Relaxed structures from a DFT study of (3-dimethylaminopropyl)dimethylindium adsorbed on bare wurtzite ZnO(10-10)

They can include metastable forms and reference structures, such as a clean host or a free molecule. Learned potentials proposed many of the starting structures, and made any amorphous part.

A slab (C7H18InNO64Zn64), relaxed in r2SCAN+rVV10 with the first 64 atoms held:
155
Lattice="12.9027 0 0 0 10.3924 0 0 0 30" pbc="T T F"
O 1.611 1.972 5
O 4.837 1.972 5
O 8.062 1.972 5
O 11.288 1.972 5
O 1.611 7.168 5
O 4.837 7.168 5
O 8.062 7.168 5
O 11.288 7.168 5
Zn 1.607 0.163 5.344
Zn 4.833 0.163 5.344
Zn 8.059 0.163 5.344
Zn 11.284 0.163 5.344
Zn 1.607 5.359 5.344
Zn 4.833 5.359 5.344
Zn 8.059 5.359 5.344
Zn 11.284 5.359 5.344
Zn 3.224 2.578 5.815
Zn 6.45 2.578 5.815
Zn 9.675 2.578 5.815
Zn 12.901 2.578 5.815
Zn 3.224 7.774 5.815
Zn 6.45 7.774 5.815
Zn 9.675 7.774 5.815
Zn 12.901 7.774 5.815
O 3.22 4.541 5.964
O 6.446 4.541 5.964
O 9.671 4.541 5.964
O 12.897 4.541 5.964
O 3.22 9.737 5.964
O 6.446 9.737 5.964
O 9.671 9.737 5.964
O 12.897 9.737 5.964
O 0.003 1.941 7.765
O 3.228 1.941 7.765
O 6.454 1.941 7.765
O 9.68 1.941 7.765
O 0.003 7.137 7.765
O 3.228 7.137 7.765
O 6.454 7.137 7.765
O 9.68 7.137 7.765
Zn -0.001 5.179 7.878
Zn 3.225 5.179 7.878
Zn 6.45 5.179 7.878
Zn 9.676 5.179 7.878
Zn -0.001 10.376 7.878
Zn 3.225 10.376 7.878
Zn 6.45 10.376 7.878
Zn 9.676 10.376 7.878
Zn 1.616 2.556 8.675
Zn 4.841 2.556 8.675
Zn 8.067 2.556 8.675
Zn 11.293 2.556 8.675
Zn 1.616 7.752 8.675
Zn 4.841 7.752 8.675
Zn 8.067 7.752 8.675
Zn 11.293 7.752 8.675
O 1.612 4.53 8.758
O 4.838 4.53 8.758
O 8.064 4.53 8.758
O 11.289 4.53 8.758
O 1.612 9.726 8.758
O 4.838 9.726 8.758
O 8.064 9.726 8.758
O 11.289 9.726 8.758
O 1.615 1.923 10.549
O 11.288 7.121 10.544
O 4.831 1.941 10.566
O 8.075 1.927 10.56
O 11.318 1.949 10.572
Zn 1.606 5.166 10.638
Zn 4.846 5.152 10.637
Zn 8.067 5.165 10.64
Zn 11.284 5.15 10.634
O 1.585 7.144 10.571
O 4.84 7.128 10.556
O 8.084 7.14 10.57
Zn 1.608 10.347 10.635
Zn 8.067 10.342 10.641
Zn 4.835 10.361 10.637
Zn 11.298 10.373 10.623
Zn 6.456 2.58 11.428
Zn 9.691 2.575 11.436
Zn 3.217 7.767 11.426
Zn 6.456 7.773 11.431
Zn 0.044 2.581 11.491
Zn 3.2 2.586 11.464
O 3.228 4.546 11.529
O 12.895 4.54 11.536
Zn 9.715 7.774 11.474
Zn 12.859 7.773 11.484
O 3.223 9.728 11.543
O 6.448 9.733 11.547
O 9.697 9.742 11.546
O 6.457 4.539 11.556
O 9.674 4.532 11.554
O 12.892 9.741 11.556
O 6.477 1.941 13.348
O 3.205 1.95 13.35
O 3.235 7.133 13.34
O 0.06 1.94 13.388
O 9.703 1.918 13.357
O 6.435 7.131 13.35
O 9.722 7.161 13.361
O 12.83 7.165 13.376
Zn 3.226 5.154 13.47
Zn 6.44 5.163 13.507
Zn 9.681 5.194 13.481
Zn 12.895 5.183 13.459
Zn 9.691 10.337 13.456
Zn 0.015 10.36 13.455
Zn 3.203 10.381 13.462
Zn 6.449 10.369 13.488
Zn 4.838 2.737 13.927
Zn 11.33 2.752 13.93
Zn 1.59 7.893 13.937
Zn 8.075 7.914 13.931
Zn 4.83 7.982 13.948
Zn 8.095 2.766 13.954
Zn 1.653 2.722 14.302
O 4.829 4.542 14.328
O 1.599 4.614 14.265
O 8.071 4.574 14.315
O 11.286 4.555 14.314
O 1.605 9.711 14.309
O 8.072 9.732 14.271
O 4.823 9.789 14.317
Zn 11.28 7.734 14.437
O 11.306 9.773 14.392
H 0.035 1.255 15.866
H 2.482 0.28 16.02
H 11.12 6.107 15.967
H 3.761 1.499 16.167
N 1.807 2.251 16.328
C 11.114 7.112 16.421
H 8.502 10.157 16.447
C 2.792 1.177 16.554
In 11.172 9.575 16.557
C 0.419 1.858 16.698
H 12.749 2.79 16.721
H 3.22 3.754 16.723
H 1.54 4.275 16.828
H 10.178 7.146 16.987
C 2.224 3.462 17.061
H 11.954 7.099 17.122
C 9.27 0 17.182
H 0.964 9.556 17.152
H 9.362 1.086 17.271
H 2.913 0.963 17.621
C 0.101 9.941 17.698
C 0.238 1.045 17.986
H 2.247 3.274 18.14
H 8.994 9.998 18.161
H 12.244 1.408 18.499
H 0.012 9.369 18.627
H 1.065 1.257 18.675

A slab (C7H18InNO64Zn64), relaxed in r2SCAN+rVV10 with the first 64 atoms held:
155
Lattice="12.9027 0 0 0 10.3924 0 0 0 30" pbc="T T F"
O 1.611 1.972 5
O 4.837 1.972 5
O 8.062 1.972 5
O 11.288 1.972 5
O 1.611 7.168 5
O 4.837 7.168 5
O 8.062 7.168 5
O 11.288 7.168 5
Zn 1.607 0.163 5.344
Zn 4.833 0.163 5.344
Zn 8.059 0.163 5.344
Zn 11.284 0.163 5.344
Zn 1.607 5.359 5.344
Zn 4.833 5.359 5.344
Zn 8.059 5.359 5.344
Zn 11.284 5.359 5.344
Zn 3.224 2.578 5.815
Zn 6.45 2.578 5.815
Zn 9.675 2.578 5.815
Zn 12.901 2.578 5.815
Zn 3.224 7.774 5.815
Zn 6.45 7.774 5.815
Zn 9.675 7.774 5.815
Zn 12.901 7.774 5.815
O 3.22 4.541 5.964
O 6.446 4.541 5.964
O 9.671 4.541 5.964
O 12.897 4.541 5.964
O 3.22 9.737 5.964
O 6.446 9.737 5.964
O 9.671 9.737 5.964
O 12.897 9.737 5.964
O 0.003 1.941 7.765
O 3.228 1.941 7.765
O 6.454 1.941 7.765
O 9.68 1.941 7.765
O 0.003 7.137 7.765
O 3.228 7.137 7.765
O 6.454 7.137 7.765
O 9.68 7.137 7.765
Zn -0.001 5.179 7.878
Zn 3.225 5.179 7.878
Zn 6.45 5.179 7.878
Zn 9.676 5.179 7.878
Zn -0.001 10.376 7.878
Zn 3.225 10.376 7.878
Zn 6.45 10.376 7.878
Zn 9.676 10.376 7.878
Zn 1.616 2.556 8.675
Zn 4.841 2.556 8.675
Zn 8.067 2.556 8.675
Zn 11.293 2.556 8.675
Zn 1.616 7.752 8.675
Zn 4.841 7.752 8.675
Zn 8.067 7.752 8.675
Zn 11.293 7.752 8.675
O 1.612 4.53 8.758
O 4.838 4.53 8.758
O 8.064 4.53 8.758
O 11.289 4.53 8.758
O 1.612 9.726 8.758
O 4.838 9.726 8.758
O 8.064 9.726 8.758
O 11.289 9.726 8.758
O 11.283 1.927 10.546
O 1.589 1.947 10.568
O 4.827 1.938 10.563
O 8.062 1.939 10.559
Zn 1.628 5.157 10.63
Zn 4.854 5.163 10.641
Zn 11.291 5.172 10.622
O 1.625 7.125 10.551
O 4.833 7.137 10.568
O 8.072 7.118 10.562
O 11.32 7.14 10.567
Zn 11.277 10.348 10.632
Zn 1.612 10.364 10.636
Zn 4.843 10.353 10.638
Zn 8.06 10.356 10.638
Zn 8.078 5.143 10.652
Zn 3.205 2.577 11.45
Zn 6.443 2.574 11.439
Zn 9.692 2.594 11.434
Zn 9.694 7.744 11.442
Zn 6.455 7.777 11.432
Zn 12.868 2.571 11.481
O -0.001 4.537 11.516
O 3.238 4.539 11.543
Zn 0.044 7.787 11.472
Zn 3.207 7.789 11.473
O 9.668 9.703 11.538
O 12.893 9.744 11.527
O 3.228 9.75 11.538
O 6.463 4.535 11.568
O 9.704 4.555 11.586
O 6.453 9.737 11.561
O 9.63 1.932 13.294
O 6.42 1.942 13.362
O 3.192 1.96 13.367
O 12.834 1.967 13.373
Zn 0.021 5.184 13.387
O 6.471 7.132 13.35
O 9.727 7.094 13.373
O 0.048 7.154 13.365
O 3.213 7.165 13.366
Zn 0.004 10.38 13.447
Zn 9.755 5.118 13.537
Zn 3.234 5.201 13.46
Zn 6.479 5.169 13.517
Zn 3.216 10.371 13.479
Zn 6.442 10.365 13.514
Zn 9.643 10.361 13.451
Zn 8.042 2.756 13.947
Zn 4.847 7.956 13.935
Zn 11.334 7.984 13.927
Zn 1.561 2.737 14.034
Zn 4.804 2.782 13.959
Zn 8.103 7.927 13.95
Zn 11.196 2.47 14.295
O 1.611 4.587 14.278
O 4.841 4.591 14.327
O 8.108 4.562 14.34
Zn 1.645 7.913 14.295
O 8.059 9.735 14.317
O 1.596 9.804 14.27
O 4.824 9.761 14.332
O 11.274 9.792 14.299
O 11.399 4.481 14.39
H 0.232 6.081 15.829
H 10.559 1.01 15.913
H 0.986 1.875 16.058
H 2.538 5.585 16.124
H 12.483 7.67 16.244
C 10.478 2.034 16.307
H 9.427 2.332 16.312
N 1.649 7.475 16.349
H 3.674 6.928 16.358
In 11.954 3.875 16.457
H 1.822 3.36 16.631
C 0.301 6.901 16.552
C 0.926 2.748 16.728
C 2.715 6.511 16.671
H 2.795 9.168 16.822
H 1.053 9.429 16.843
C 1.841 8.724 17.106
H 10.772 1.898 17.357
H 10.712 6.154 17.358
H 0.913 2.321 17.737
H 2.768 6.314 17.747
C 11.52 5.551 17.783
C 12.802 6.379 17.927
H 1.834 8.528 18.184
H 0.698 5.753 18.339
H 12.662 7.214 18.623
H 11.174 5.189 18.752

A slab (C7H18InNO64Zn64), relaxed in r2SCAN+rVV10 with the first 64 atoms held:
155
Lattice="12.9027 0 0 0 10.3924 0 0 0 30" pbc="T T F"
O 1.611 1.972 5
O 4.837 1.972 5
O 8.062 1.972 5
O 11.288 1.972 5
O 1.611 7.168 5
O 4.837 7.168 5
O 8.062 7.168 5
O 11.288 7.168 5
Zn 1.607 0.163 5.344
Zn 4.833 0.163 5.344
Zn 8.059 0.163 5.344
Zn 11.284 0.163 5.344
Zn 1.607 5.359 5.344
Zn 4.833 5.359 5.344
Zn 8.059 5.359 5.344
Zn 11.284 5.359 5.344
Zn 3.224 2.578 5.815
Zn 6.45 2.578 5.815
Zn 9.675 2.578 5.815
Zn 12.901 2.578 5.815
Zn 3.224 7.774 5.815
Zn 6.45 7.774 5.815
Zn 9.675 7.774 5.815
Zn 12.901 7.774 5.815
O 3.22 4.541 5.964
O 6.446 4.541 5.964
O 9.671 4.541 5.964
O 12.897 4.541 5.964
O 3.22 9.737 5.964
O 6.446 9.737 5.964
O 9.671 9.737 5.964
O 12.897 9.737 5.964
O 0.003 1.941 7.765
O 3.228 1.941 7.765
O 6.454 1.941 7.765
O 9.68 1.941 7.765
O 0.003 7.137 7.765
O 3.228 7.137 7.765
O 6.454 7.137 7.765
O 9.68 7.137 7.765
Zn -0.001 5.179 7.878
Zn 3.225 5.179 7.878
Zn 6.45 5.179 7.878
Zn 9.676 5.179 7.878
Zn -0.001 10.376 7.878
Zn 3.225 10.376 7.878
Zn 6.45 10.376 7.878
Zn 9.676 10.376 7.878
Zn 1.616 2.556 8.675
Zn 4.841 2.556 8.675
Zn 8.067 2.556 8.675
Zn 11.293 2.556 8.675
Zn 1.616 7.752 8.675
Zn 4.841 7.752 8.675
Zn 8.067 7.752 8.675
Zn 11.293 7.752 8.675
O 1.612 4.53 8.758
O 4.838 4.53 8.758
O 8.064 4.53 8.758
O 11.289 4.53 8.758
O 1.612 9.726 8.758
O 4.838 9.726 8.758
O 8.064 9.726 8.758
O 11.289 9.726 8.758
O 11.308 1.929 10.548
O 1.628 1.939 10.57
O 4.831 1.933 10.556
O 8.06 1.937 10.558
Zn 1.608 5.162 10.637
Zn 4.834 5.157 10.643
Zn 8.072 5.174 10.625
Zn 11.289 5.155 10.638
O 1.595 7.136 10.568
O 4.843 7.131 10.566
O 8.085 7.139 10.566
O 11.291 7.12 10.551
Zn 11.297 10.345 10.637
Zn 1.621 10.354 10.639
Zn 4.834 10.351 10.641
Zn 8.06 10.351 10.636
Zn 6.438 2.589 11.427
Zn 9.693 2.581 11.403
Zn 3.216 7.784 11.43
Zn 6.468 7.774 11.439
Zn 0.007 2.562 11.457
Zn 3.238 2.576 11.477
O 3.221 4.538 11.549
O 6.466 4.55 11.549
O 12.898 4.524 11.545
Zn 9.711 7.768 11.488
Zn 12.87 7.782 11.482
O 0.011 9.743 11.54
O 6.448 9.732 11.547
O 9.675 9.727 11.519
O 9.667 4.54 11.564
O 3.228 9.743 11.568
O 9.729 1.926 13.287
O 6.42 1.954 13.323
O 3.22 7.143 13.343
O 0.002 1.93 13.374
O 3.256 1.956 13.402
O 6.494 7.14 13.366
O 9.687 7.135 13.378
O 12.866 7.146 13.366
Zn 9.724 10.336 13.448
Zn 3.206 5.176 13.487
Zn 6.46 5.175 13.462
Zn 9.678 5.178 13.476
Zn 12.894 5.187 13.457
Zn 12.887 10.336 13.49
Zn 3.226 10.374 13.524
Zn 6.431 10.376 13.48
Zn 8.092 2.61 13.916
Zn 4.849 7.933 13.949
Zn 1.59 7.955 13.932
Zn 11.296 2.739 14.031
Zn 1.615 2.754 13.974
Zn 8.093 8.017 13.978
Zn 4.856 2.767 14.113
O 1.592 4.569 14.322
O 4.842 4.62 14.288
O 11.286 4.574 14.324
O 4.844 9.741 14.323
O 11.291 9.713 14.276
O 1.609 9.759 14.335
O 8.073 9.836 14.298
O 8.06 4.471 14.36
Zn 11.278 7.816 14.361
H 8.771 6.94 15.707
H 9.524 1.634 15.985
H 6.079 1.911 15.956
H 12.832 5.771 16.072
H 10.574 3.067 16.269
H 0.664 7.389 16.254
H 5.212 3.446 16.391
H 10.572 5.476 16.426
N 11.464 7.353 16.395
C 9.664 2.542 16.583
C 6.047 2.781 16.628
In 7.933 3.933 16.563
C 12.779 6.717 16.609
C 8.993 6.895 16.787
H 12.282 9.255 16.751
C 10.431 6.432 16.939
H 10.536 9.192 16.893
C 11.452 8.648 17.108
H 8.869 7.911 17.174
H 7 6.337 17.388
C 8.013 5.932 17.453
H 9.822 2.206 17.612
H 5.877 2.368 17.625
H 0.044 6.54 17.678
H 10.644 6.28 18.009
H 11.547 8.479 18.189
H 8.244 5.852 18.52

A slab (C7H18InNO64Zn64), relaxed in r2SCAN+rVV10 with the first 64 atoms held:
155
Lattice="12.9027 0 0 0 10.3924 0 0 0 30" pbc="T T F"
O 1.611 1.972 5
O 4.837 1.972 5
O 8.062 1.972 5
O 11.288 1.972 5
O 1.611 7.168 5
O 4.837 7.168 5
O 8.062 7.168 5
O 11.288 7.168 5
Zn 1.607 0.163 5.344
Zn 4.833 0.163 5.344
Zn 8.059 0.163 5.344
Zn 11.284 0.163 5.344
Zn 1.607 5.359 5.344
Zn 4.833 5.359 5.344
Zn 8.059 5.359 5.344
Zn 11.284 5.359 5.344
Zn 3.224 2.578 5.815
Zn 6.45 2.578 5.815
Zn 9.675 2.578 5.815
Zn 12.901 2.578 5.815
Zn 3.224 7.774 5.815
Zn 6.45 7.774 5.815
Zn 9.675 7.774 5.815
Zn 12.901 7.774 5.815
O 3.22 4.541 5.964
O 6.446 4.541 5.964
O 9.671 4.541 5.964
O 12.897 4.541 5.964
O 3.22 9.737 5.964
O 6.446 9.737 5.964
O 9.671 9.737 5.964
O 12.897 9.737 5.964
O 0.003 1.941 7.765
O 3.228 1.941 7.765
O 6.454 1.941 7.765
O 9.68 1.941 7.765
O 0.003 7.137 7.765
O 3.228 7.137 7.765
O 6.454 7.137 7.765
O 9.68 7.137 7.765
Zn -0.001 5.179 7.878
Zn 3.225 5.179 7.878
Zn 6.45 5.179 7.878
Zn 9.676 5.179 7.878
Zn -0.001 10.376 7.878
Zn 3.225 10.376 7.878
Zn 6.45 10.376 7.878
Zn 9.676 10.376 7.878
Zn 1.616 2.556 8.675
Zn 4.841 2.556 8.675
Zn 8.067 2.556 8.675
Zn 11.293 2.556 8.675
Zn 1.616 7.752 8.675
Zn 4.841 7.752 8.675
Zn 8.067 7.752 8.675
Zn 11.293 7.752 8.675
O 1.612 4.53 8.758
O 4.838 4.53 8.758
O 8.064 4.53 8.758
O 11.289 4.53 8.758
O 1.612 9.726 8.758
O 4.838 9.726 8.758
O 8.064 9.726 8.758
O 11.289 9.726 8.758
O 1.615 1.915 10.535
O 4.829 1.941 10.562
O 8.067 1.937 10.563
O 11.321 1.952 10.577
Zn 11.296 5.149 10.639
Zn 1.606 5.17 10.618
Zn 4.838 5.15 10.638
Zn 8.061 5.154 10.641
O 1.614 7.137 10.559
O 4.828 7.125 10.565
O 8.061 7.129 10.563
O 11.291 7.124 10.556
Zn 1.62 10.339 10.644
Zn 4.836 10.358 10.641
Zn 8.065 10.353 10.641
Zn 11.294 10.37 10.637
Zn 6.442 2.577 11.44
Zn 9.69 2.58 11.43
Zn 0.001 7.797 11.433
Zn 6.442 7.778 11.437
Zn 9.681 7.783 11.429
Zn 0.06 2.554 11.503
Zn 3.191 2.561 11.469
O 0.015 4.526 11.544
O 3.207 4.536 11.532
Zn 3.217 7.773 11.466
O 6.449 4.539 11.558
O 9.679 4.541 11.551
O 3.234 9.726 11.553
O 6.453 9.736 11.552
O 9.682 9.741 11.551
O 12.898 9.751 11.554
O 3.175 1.992 13.34
O 12.889 7.095 13.309
O 6.459 1.945 13.359
O 0.095 2.008 13.41
O 9.685 1.951 13.354
Zn 0.004 5.128 13.434
Zn 3.216 5.088 13.429
O 3.21 7.072 13.376
O 6.431 7.14 13.357
O 9.681 7.151 13.351
Zn 0.03 0.034 13.498
Zn 3.206 0.033 13.491
Zn 6.436 5.173 13.504
Zn 9.675 5.186 13.484
Zn 6.451 10.37 13.5
Zn 9.686 10.373 13.499
Zn 11.329 2.734 13.924
Zn 4.801 7.966 13.948
Zn 8.053 7.959 13.948
Zn 11.312 7.975 13.932
Zn 4.81 2.711 13.964
Zn 8.069 2.779 13.954
Zn 1.594 7.883 14.031
O 4.822 4.537 14.307
O 8.065 4.587 14.325
O 11.292 4.559 14.3
O 1.62 9.714 14.257
O 4.824 9.773 14.302
O 8.07 9.765 14.318
O 11.314 9.78 14.312
O 1.594 4.586 14.452
Zn 1.654 2.516 14.608
H 0.492 8.199 15.81
H 11.609 6.362 16.118
H 2.933 1.125 16.299
H 11.627 4.139 16.333
In 1.802 5.543 16.346
C 2.05 1.765 16.394
C 0.587 7.395 16.546
H 4.413 4.919 16.55
H 1.241 1.123 16.752
H 12.714 2.856 16.91
C 12.102 6.888 16.949
H 2.271 2.515 17.156
C 12.118 3.716 17.212
H 11.446 7.719 17.235
C 3.672 5.118 17.325
H 1.063 7.893 17.4
N 0.098 4.729 17.82
H 11.362 3.395 17.941
H 3.98 5.975 17.926
H 3.58 4.244 17.97
C 12.214 5.948 18.14
H 11.23 5.646 18.518
H 1.208 3.249 18.816
H 12.734 6.472 18.947
C 0.695 4.181 19.047
H 1.413 4.89 19.46
H 12.82 3.981 19.794

The free adsorbate (C7H18InN), relaxed in r2SCAN+rVV10:
27
C7H18InN
In -1.768 -1.676 -0.221
C -3.212 -3.031 0.665
H -2.711 -3.679 1.387
H -3.646 -3.672 -0.104
H -4.014 -2.499 1.174
C -0.148 -2.483 -1.424
H 0.511 -3.083 -0.793
H -0.538 -3.138 -2.205
H 0.442 -1.692 -1.886
C -1.898 0.489 0.039
C -0.651 1.236 -0.427
C 0.571 0.855 0.394
N 1.828 1.388 -0.112
C 1.884 2.835 -0.017
C 2.947 0.796 0.597
H -2.781 0.824 -0.514
H -2.108 0.704 1.092
H -0.435 1.019 -1.478
H -0.815 2.318 -0.36
H 0.409 1.152 1.452
H 0.667 -0.238 0.391
H 2.849 3.185 -0.387
H 1.764 3.193 1.024
H 1.105 3.29 -0.627
H 2.937 1.029 1.678
H 3.885 1.168 0.18
H 2.925 -0.288 0.481
